Relaxed structures: C2/m As2Te3(100) on I-42m NiSi3P4(101)

3 cells of As2Te3(100) on 4 of NiSi3P4(101), with [001] along [010]; the film is strained by +2.9% and −4.2% in the plane and +0.6% along its normal. The learned potential PET-MAD placed the film on the substrate, for up to three pairs of terminations. DFT then relaxed up to 6 Å on each side of the interface, with the rest of the substrate held and the rest of the film rigid, and the same atoms of each slab alone.

The interface (48 As, 20 Ni, 80 P, 60 Si and 72 Te atoms), relaxed in r2SCAN+rVV10:
280
Lattice="10.3096 0 0 0 11.5518 0 0 0 67.2" pbc="T T F"
P 3.672 7.495 7.501
P 8.827 7.495 7.501
P 1.087 1.619 7.64
P 6.242 1.619 7.64
Ni 0.874 10.981 8.025
Ni 6.029 10.981 8.025
Si 2.486 9.255 8.246
Si 7.641 9.255 8.246
P 1.221 5.129 8.665
P 6.376 5.129 8.665
P 3.975 10.911 8.741
P 9.129 10.911 8.741
Si 2.451 0.96 9.228
Si 7.605 0.96 9.228
Si 0.347 3.069 9.182
Si 5.502 3.069 9.182
Si 5.001 6.967 9.174
Si 10.156 6.967 9.174
P 3.533 2.794 10.066
P 8.688 2.794 10.066
P 1.315 8.519 10.064
P 6.47 8.519 10.064
Si 2.5 4.741 10.474
Si 7.655 4.741 10.474
Si 0.067 10.345 10.513
Si 5.222 10.345 10.513
P 1.247 0.608 11.122
P 6.402 0.608 11.122
P 3.848 6.451 11.071
P 9.002 6.451 11.071
Ni 0.013 2.383 11.494
Ni 5.168 2.383 11.494
Ni 2.605 8.078 11.722
Ni 7.76 8.078 11.722
P 1.229 4.031 12.234
P 6.384 4.031 12.234
P 3.809 9.774 12.229
P 8.964 9.774 12.229
Si 2.577 0.038 12.803
Si 7.732 0.038 12.803
Si 0 5.814 12.803
Si 5.155 5.814 12.803
P 3.91 1.808 13.312
P 9.064 1.808 13.312
P 1.332 7.584 13.312
P 6.487 7.584 13.312
Si 2.577 3.501 13.957
Si 7.732 3.501 13.957
Si 0 9.277 13.957
Si 5.155 9.277 13.957
P 3.91 5.194 14.601
P 9.064 5.194 14.601
P 1.332 10.97 14.601
P 6.487 10.97 14.601
Si 0 1.188 15.11
Si 5.155 1.188 15.11
Si 2.577 6.964 15.11
Si 7.732 6.964 15.11
P 1.245 2.997 15.697
P 6.4 2.997 15.697
P 3.823 8.773 15.697
P 8.977 8.773 15.697
Ni 0 4.651 16.263
Ni 5.155 4.651 16.263
Ni 2.577 10.427 16.263
Ni 7.732 10.427 16.263
P 3.823 0.529 16.83
P 8.977 0.529 16.83
P 1.245 6.305 16.83
P 6.4 6.305 16.83
Si 2.577 2.338 17.416
Si 7.732 2.338 17.416
Si 0 8.114 17.416
Si 5.155 8.114 17.416
P 3.91 4.108 17.925
P 9.064 4.108 17.925
P 1.332 9.884 17.925
P 6.487 9.884 17.925
Si 0 0.025 18.57
Si 5.155 0.025 18.57
Si 2.577 5.801 18.57
Si 7.732 5.801 18.57
P 1.332 1.718 19.214
P 6.487 1.718 19.214
P 3.91 7.494 19.214
P 9.064 7.494 19.214
Si 0 3.488 19.723
Si 5.155 3.488 19.723
Si 2.577 9.264 19.723
Si 7.732 9.264 19.723
P 1.245 5.297 20.31
P 6.4 5.297 20.31
P 3.823 11.073 20.31
P 8.977 11.073 20.31
Ni 2.577 1.175 20.876
Ni 7.732 1.175 20.876
Ni 0 6.951 20.876
Ni 5.155 6.951 20.876
P 3.823 2.829 21.443
P 8.977 2.829 21.443
P 1.245 8.605 21.443
P 6.4 8.605 21.443
Si 2.577 4.638 22.029
Si 7.732 4.638 22.029
Si 0 10.414 22.029
Si 5.155 10.414 22.029
P 1.332 0.633 22.538
P 6.487 0.633 22.538
P 3.91 6.409 22.538
P 9.064 6.409 22.538
Si 0 2.325 23.183
Si 5.155 2.325 23.183
Si 2.577 8.101 23.183
Si 7.732 8.101 23.183
P 1.332 4.019 23.827
P 6.487 4.019 23.827
P 3.91 9.794 23.827
P 9.064 9.794 23.827
Si 2.577 0.013 24.336
Si 7.732 0.013 24.336
Si 0 5.788 24.336
Si 5.155 5.788 24.336
P 3.834 1.808 24.94
P 8.977 1.815 24.905
P 1.237 7.596 24.936
P 6.394 7.595 24.935
Ni 2.629 3.506 25.44
Ni 7.742 3.468 25.471
Ni 0.006 9.269 25.487
Ni 5.149 9.253 25.482
P 8.975 5.132 26.028
P 3.872 5.151 26.078
P 1.282 10.908 26.069
P 6.38 10.909 26.075
Si 10.296 1.139 26.613
Si 5.106 1.152 26.726
Si 7.734 6.912 26.653
Si 2.602 6.971 26.655
P 1.316 2.979 27.039
P 6.498 2.889 27.134
P 9.027 8.708 27.114
P 3.913 8.74 27.166
Si 0.063 4.711 27.727
Si 5.19 4.591 27.844
Si 7.629 10.32 27.86
Si 2.588 10.483 27.878
P 9.118 0.412 28.428
P 6.561 6.254 28.483
P 1.416 6.385 28.529
P 3.866 0.707 28.615
Si 7.791 2.19 28.874
Si 2.551 2.638 28.887
Si 0.002 8.164 28.881
Si 4.857 7.794 29.056
P 9.11 3.947 29.413
P 6.077 9.771 29.468
P 3.946 4.276 29.63
P 1.19 9.961 29.579
Ni 3.18 6.418 29.879
Ni 7.919 5.557 30.098
Te 0.65 2.623 30.677
As 6.854 1.8 31.038
Te 2.891 8.689 30.955
Te 9.156 7.478 31.075
As 7.164 9.314 31.448
Te 8.668 11.477 31.522
As 7.479 4.241 31.875
Te 2.617 5.299 32.628
Te 2.635 1.009 32.723
As 0.988 3.02 33.801
As 0.82 6.891 33.825
Te 5.617 3.166 34.021
Te 5.627 7.082 34.032
Te 5.526 10.874 34.034
Te 9.095 5.001 34.072
As 0.522 10.806 34.151
Te 9.31 1.335 34.683
As 3.615 8.921 34.693
Te 8.818 9.013 34.762
As 3.853 5.164 35.102
As 3.814 1.152 35.198
Te 2.02 3.232 36.224
Te 2.049 7.045 36.152
As 7.059 10.708 36.203
Te 2.101 10.791 36.284
As 6.864 3.215 36.406
As 6.909 7.134 36.381
Te 5.485 1.308 37.582
Te 5.485 5.159 37.582
Te 5.485 9.01 37.582
Te 9.966 1.267 38.55
Te 9.966 5.118 38.55
Te 9.966 8.968 38.55
As 8.541 3.215 39.784
As 8.541 7.065 39.784
As 8.541 10.916 39.784
Te 3.089 3.22 39.968
Te 3.089 7.071 39.968
Te 3.089 10.922 39.968
As 1.367 1.299 41.078
As 1.367 5.15 41.078
As 1.367 9.001 41.078
Te 6.293 1.306 41.346
Te 6.293 5.157 41.346
Te 6.293 9.008 41.346
Te 9.754 3.214 42.132
Te 9.754 7.065 42.132
Te 9.754 10.915 42.132
As 4.378 3.21 42.405
As 4.378 7.06 42.405
As 4.378 10.911 42.405
Te 2.652 1.292 43.511
Te 2.652 5.142 43.511
Te 2.652 8.993 43.511
As 7.514 1.283 43.684
As 7.514 5.133 43.684
As 7.514 8.984 43.684
Te 6.094 3.234 44.931
Te 6.094 7.084 44.931
Te 6.094 10.935 44.931
Te 0.266 3.192 45.899
Te 0.266 7.043 45.899
Te 0.266 10.894 45.899
As 9.149 1.289 47.133
As 9.149 5.14 47.133
As 9.149 8.99 47.133
Te 3.698 1.295 47.317
Te 3.698 5.146 47.317
Te 3.698 8.996 47.317
As 1.976 3.225 48.427
As 1.976 7.075 48.427
As 1.976 10.926 48.427
Te 6.902 3.232 48.695
Te 6.902 7.082 48.695
Te 6.902 10.933 48.695
Te 0.054 1.289 49.481
Te 0.054 5.14 49.481
Te 0.054 8.99 49.481
As 4.987 1.284 49.754
As 4.987 5.135 49.754
As 4.987 8.986 49.754
Te 3.261 3.217 50.86
Te 3.261 7.067 50.86
Te 3.261 10.918 50.86
As 8.123 3.208 51.033
As 8.123 7.059 51.033
As 8.123 10.909 51.033
Te 6.703 1.308 52.279
Te 6.703 5.159 52.279
Te 6.703 9.01 52.279
Te 0.874 1.267 53.248
Te 0.874 5.118 53.248
Te 0.874 8.968 53.248
As 9.758 3.215 54.482
As 9.758 7.065 54.482
As 9.758 10.916 54.482
Te 4.275 3.206 54.663
Te 4.275 7.057 54.663
Te 4.275 10.908 54.663
As 2.542 1.276 55.791
As 2.542 5.127 55.791
As 2.542 8.977 55.791
Te 7.427 1.282 56.113
Te 7.427 5.133 56.113
Te 7.427 8.984 56.113
Te 0.641 3.209 56.823
Te 0.641 7.06 56.823
Te 0.641 10.91 56.823
As 5.476 3.202 57.113
As 5.476 7.053 57.113
As 5.476 10.904 57.113
Te 3.746 1.278 58.244
Te 3.746 5.128 58.244
Te 3.746 8.979 58.244
As 8.53 1.28 58.496
As 8.53 5.13 58.496
As 8.53 8.981 58.496
Te 7.101 3.206 59.708
Te 7.101 7.057 59.708
Te 7.101 10.907 59.708

The strained slab of C2/m As2Te3(100) alone (48 As and 72 Te atoms), relaxed in r2SCAN+rVV10:
120
Lattice="10.3096 0 0 0 11.5518 0 0 0 43.2" pbc="T T F"
Te 9.667 3.283 7.381
Te 9.668 7.133 7.381
Te 9.667 10.984 7.381
As 8.232 1.357 8.566
As 8.233 5.208 8.568
As 8.234 9.058 8.568
Te 2.652 1.356 8.801
Te 2.653 5.207 8.8
Te 2.652 9.056 8.8
As 0.959 3.284 9.93
As 0.958 7.132 9.929
As 0.959 10.982 9.929
Te 5.788 3.28 10.196
Te 5.788 7.13 10.196
Te 5.788 10.981 10.198
Te 9.329 1.356 10.944
Te 9.329 5.206 10.946
Te 9.329 9.056 10.946
As 3.9 1.357 11.235
As 3.9 5.207 11.235
As 3.9 9.057 11.235
Te 2.191 3.281 12.36
Te 2.191 7.129 12.359
Te 2.192 10.98 12.359
As 6.964 3.282 12.547
As 6.964 7.133 12.547
As 6.965 10.984 12.548
Te 5.526 1.358 13.772
Te 5.526 5.209 13.772
Te 5.526 9.06 13.772
Te 10.007 1.317 14.74
Te 10.007 5.168 14.74
Te 10.007 9.018 14.74
As 8.581 3.264 15.974
As 8.581 7.115 15.974
As 8.581 10.966 15.974
Te 3.13 3.27 16.158
Te 3.13 7.121 16.158
Te 3.13 10.972 16.158
As 1.408 1.349 17.268
As 1.408 5.2 17.268
As 1.408 9.05 17.268
Te 6.334 1.356 17.536
Te 6.334 5.207 17.536
Te 6.334 9.057 17.536
Te 9.795 3.264 18.322
Te 9.795 7.115 18.322
Te 9.795 10.965 18.322
As 4.419 3.26 18.595
As 4.419 7.11 18.595
As 4.419 10.961 18.595
Te 2.693 1.341 19.701
Te 2.693 5.192 19.701
Te 2.693 9.043 19.701
As 7.554 1.333 19.874
As 7.554 5.183 19.874
As 7.554 9.034 19.874
Te 6.135 3.284 21.121
Te 6.135 7.134 21.121
Te 6.135 10.985 21.121
Te 0.306 3.242 22.089
Te 0.306 7.093 22.089
Te 0.306 10.944 22.089
As 9.19 1.339 23.323
As 9.19 5.19 23.323
As 9.19 9.04 23.323
Te 3.739 1.345 23.507
Te 3.739 5.196 23.507
Te 3.739 9.046 23.507
As 2.017 3.275 24.617
As 2.017 7.125 24.617
As 2.017 10.976 24.617
Te 6.943 3.282 24.885
Te 6.943 7.132 24.885
Te 6.943 10.983 24.885
Te 0.094 1.339 25.671
Te 0.094 5.189 25.671
Te 0.094 9.04 25.671
As 5.027 1.334 25.944
As 5.027 5.185 25.944
As 5.027 9.036 25.944
Te 3.302 3.267 27.05
Te 3.302 7.117 27.05
Te 3.302 10.968 27.05
As 8.163 3.258 27.223
As 8.163 7.108 27.223
As 8.163 10.959 27.223
Te 6.744 1.358 28.469
Te 6.744 5.209 28.469
Te 6.744 9.06 28.469
Te 0.915 1.317 29.438
Te 0.915 5.168 29.438
Te 0.915 9.018 29.438
As 9.799 3.264 30.672
As 9.799 7.115 30.672
As 9.799 10.966 30.672
Te 4.316 3.256 30.853
Te 4.316 7.107 30.853
Te 4.316 10.957 30.853
As 2.583 1.326 31.981
As 2.583 5.176 31.981
As 2.583 9.027 31.981
Te 7.467 1.332 32.304
Te 7.467 5.183 32.304
Te 7.467 9.034 32.304
Te 0.682 3.259 33.013
Te 0.682 7.11 33.013
Te 0.682 10.96 33.013
As 5.516 3.252 33.303
As 5.516 7.103 33.303
As 5.516 10.954 33.303
Te 3.787 1.327 34.434
Te 3.787 5.178 34.434
Te 3.787 9.029 34.434
As 8.571 1.329 34.686
As 8.571 5.18 34.686
As 8.571 9.031 34.686
Te 7.142 3.256 35.898
Te 7.142 7.107 35.898
Te 7.142 10.957 35.898

The interface (48 As, 20 Ni, 80 P, 60 Si and 72 Te atoms), relaxed in r2SCAN+rVV10:
280
Lattice="10.3096 0 0 0 11.5518 0 0 0 67.2" pbc="T T F"
P 4.007 3.006 7.151
P 9.162 3.006 7.151
P 1.18 8.99 7.794
P 6.335 8.99 7.794
Si 3.491 1.061 8.033
Si 8.646 1.061 8.033
Si 5.088 10.73 8.401
Si 10.243 10.73 8.401
Si 3.25 4.284 8.779
Si 8.405 4.284 8.779
P 3.872 6.43 8.777
P 9.027 6.43 8.777
P 1.369 0.876 8.994
P 6.524 0.876 8.994
Ni 2.445 8.211 9.303
Ni 7.6 8.211 9.303
Ni 4.861 2.52 9.352
Ni 10.015 2.52 9.352
P 1.252 4.012 9.961
P 6.407 4.012 9.961
P 3.741 9.817 10.033
P 8.896 9.817 10.033
Si 5.124 5.872 10.492
Si 10.278 5.872 10.492
Si 2.506 0.054 10.74
Si 7.661 0.054 10.74
P 1.36 7.601 11.084
P 6.515 7.601 11.084
P 3.886 1.807 11.19
P 9.041 1.807 11.19
Si 5.121 9.257 11.746
Si 10.275 9.257 11.746
Si 2.541 3.534 11.766
Si 7.696 3.534 11.766
P 3.938 5.212 12.398
P 9.093 5.212 12.398
P 1.273 10.946 12.489
P 6.428 10.946 12.489
Si 0 1.188 12.94
Si 5.155 1.188 12.94
Si 2.577 6.964 12.94
Si 7.732 6.964 12.94
P 1.245 2.997 13.526
P 6.4 2.997 13.526
P 3.823 8.773 13.526
P 8.977 8.773 13.526
Ni 0 4.651 14.093
Ni 5.155 4.651 14.093
Ni 2.577 10.427 14.093
Ni 7.732 10.427 14.093
P 3.823 0.529 14.659
P 8.977 0.529 14.659
P 1.245 6.305 14.659
P 6.4 6.305 14.659
Si 2.577 2.338 15.246
Si 7.732 2.338 15.246
Si 0 8.114 15.246
Si 5.155 8.114 15.246
P 3.91 4.108 15.755
P 9.064 4.108 15.755
P 1.332 9.884 15.755
P 6.487 9.884 15.755
Si 0 0.025 16.399
Si 5.155 0.025 16.399
Si 2.577 5.801 16.399
Si 7.732 5.801 16.399
P 1.332 1.718 17.044
P 6.487 1.718 17.044
P 3.91 7.494 17.044
P 9.064 7.494 17.044
Si 0 3.488 17.553
Si 5.155 3.488 17.553
Si 2.577 9.264 17.553
Si 7.732 9.264 17.553
P 1.245 5.297 18.139
P 6.4 5.297 18.139
P 3.823 11.073 18.139
P 8.977 11.073 18.139
Ni 2.577 1.175 18.706
Ni 7.732 1.175 18.706
Ni 0 6.951 18.706
Ni 5.155 6.951 18.706
P 3.823 2.829 19.273
P 8.977 2.829 19.273
P 1.245 8.605 19.273
P 6.4 8.605 19.273
Si 2.577 4.638 19.859
Si 7.732 4.638 19.859
Si 0 10.414 19.859
Si 5.155 10.414 19.859
P 1.332 0.633 20.368
P 6.487 0.633 20.368
P 3.91 6.409 20.368
P 9.064 6.409 20.368
Si 0 2.325 21.012
Si 5.155 2.325 21.012
Si 2.577 8.101 21.012
Si 7.732 8.101 21.012
P 1.332 4.019 21.657
P 6.487 4.019 21.657
P 3.91 9.794 21.657
P 9.064 9.794 21.657
Si 2.577 0.013 22.166
Si 7.732 0.013 22.166
Si 0 5.788 22.166
Si 5.155 5.788 22.166
P 3.823 1.821 22.752
P 8.977 1.821 22.752
P 1.245 7.597 22.752
P 6.4 7.597 22.752
Ni 2.577 3.476 23.319
Ni 7.732 3.476 23.319
Ni 0 9.252 23.319
Ni 5.155 9.252 23.319
P 3.823 5.13 23.886
P 8.977 5.13 23.886
P 1.245 10.906 23.886
P 6.4 10.906 23.886
Si 0 1.163 24.472
Si 5.155 1.163 24.472
Si 2.577 6.939 24.472
Si 7.732 6.939 24.472
P 3.85 8.737 24.908
P 9.011 8.745 24.922
P 1.357 2.916 25.015
P 6.534 2.901 25.032
Si 5.148 4.572 25.643
Si 10.276 4.613 25.634
Si 2.557 10.425 25.656
Si 7.717 10.441 25.661
P 1.324 6.326 26.248
P 6.5 6.292 26.247
P 3.946 0.516 26.306
P 9.086 0.542 26.391
Si 5.108 8.047 26.611
Si 10.298 8.133 26.642
Si 2.541 2.23 26.907
Si 7.678 2.274 26.981
P 6.34 9.831 27.335
P 3.846 4.037 27.426
P 8.973 4.167 27.434
P 1.206 9.914 27.382
Ni 2.381 5.536 27.999
Ni 7.601 5.802 28.037
Ni 5.145 11.505 28.034
Ni 10.231 11.517 28.171
P 3.965 7.183 28.318
P 9.15 7.359 28.369
Si 0.695 3.941 28.575
P 1.289 1.749 28.689
P 6.535 1.6 28.788
Si 2.513 8.854 28.941
Si 7.656 8.962 29.007
Si 5.4 3.496 29.079
Si 6.054 7.04 29.373
P 3.772 10.681 29.418
Si 0.649 7.474 29.766
P 8.882 10.695 29.792
P 6.754 5.035 30.017
P 1.442 5.393 30.099
Te 3.62 3.139 31.135
Te 9.784 8.995 31.508
Te 3.68 7.154 31.721
Te 3.319 10.868 31.814
As 5.034 1.254 32.496
As 5.073 5.095 32.626
Te 10.22 0.994 32.999
Te 0.018 5.256 33.01
As 5.114 8.971 33.08
As 1.754 3.008 34.025
As 0.861 10.269 34.077
As 1.833 6.914 34.186
Te 7.297 3.234 34.326
Te 7.229 7.065 34.292
Te 7.256 10.962 34.402
Te 3.841 1.315 34.836
Te 3.618 5.061 34.907
As 9.083 5.196 35.407
Te 3.941 8.958 35.39
As 9.263 9.167 35.379
As 9.037 1.31 35.487
Te 0.653 3.204 36.409
Te 0.554 7.069 36.574
Te 0.487 10.992 36.644
As 6.056 3.221 36.71
As 5.977 7.122 36.653
As 5.958 10.837 36.716
Te 7.436 1.283 37.941
Te 7.436 5.134 37.941
Te 7.436 8.984 37.941
Te 2.955 1.242 38.91
Te 2.955 5.092 38.91
Te 2.955 8.943 38.91
As 4.381 3.189 40.144
As 4.381 7.04 40.144
As 4.381 10.89 40.144
Te 9.832 3.195 40.328
Te 9.832 7.046 40.328
Te 9.832 10.896 40.328
As 1.244 1.274 41.438
As 1.244 5.124 41.438
As 1.244 8.975 41.438
Te 6.628 1.281 41.706
Te 6.628 5.131 41.706
Te 6.628 8.982 41.706
Te 3.167 3.189 42.492
Te 3.167 7.039 42.492
Te 3.167 10.89 42.492
As 8.543 3.184 42.764
As 8.543 7.035 42.764
As 8.543 10.886 42.764
Te 10.269 1.266 43.87
Te 10.269 5.117 43.87
Te 10.269 8.967 43.87
As 5.408 1.257 44.044
As 5.408 5.108 44.044
As 5.408 8.958 44.044
Te 6.827 3.208 45.29
Te 6.827 7.059 45.29
Te 6.827 10.909 45.29
Te 2.346 3.167 46.258
Te 2.346 7.018 46.258
Te 2.346 10.868 46.258
As 3.772 1.264 47.493
As 3.772 5.114 47.493
As 3.772 8.965 47.493
Te 9.223 1.27 47.676
Te 9.223 5.12 47.676
Te 9.223 8.971 47.676
As 0.635 3.199 48.786
As 0.635 7.05 48.786
As 0.635 10.9 48.786
Te 6.019 3.206 49.055
Te 6.019 7.057 49.055
Te 6.019 10.907 49.055
Te 2.558 1.264 49.84
Te 2.558 5.114 49.84
Te 2.558 8.965 49.84
As 7.934 1.259 50.113
As 7.934 5.11 50.113
As 7.934 8.96 50.113
Te 9.66 3.191 51.219
Te 9.66 7.042 51.219
Te 9.66 10.893 51.219
As 4.799 3.182 51.393
As 4.799 7.033 51.393
As 4.799 10.884 51.393
Te 6.218 1.283 52.639
Te 6.218 5.134 52.639
Te 6.218 8.984 52.639
Te 1.737 1.242 53.607
Te 1.737 5.092 53.607
Te 1.737 8.943 53.607
As 3.163 3.189 54.841
As 3.163 7.04 54.841
As 3.163 10.89 54.841
Te 8.646 3.181 55.023
Te 8.646 7.032 55.023
Te 8.646 10.882 55.023
As 0.07 1.25 56.151
As 0.07 5.101 56.151
As 0.07 8.952 56.151
Te 5.495 1.257 56.473
Te 5.495 5.108 56.473
Te 5.495 8.958 56.473
Te 1.97 3.184 57.183
Te 1.97 7.034 57.183
Te 1.97 10.885 57.183
As 7.446 3.177 57.472
As 7.446 7.028 57.472
As 7.446 10.878 57.472
Te 9.175 1.252 58.604
Te 9.175 5.103 58.604
Te 9.175 8.953 58.604
As 4.391 1.254 58.855
As 4.391 5.105 58.855
As 4.391 8.955 58.855
Te 5.82 3.181 60.068
Te 5.82 7.031 60.068
Te 5.82 10.882 60.068
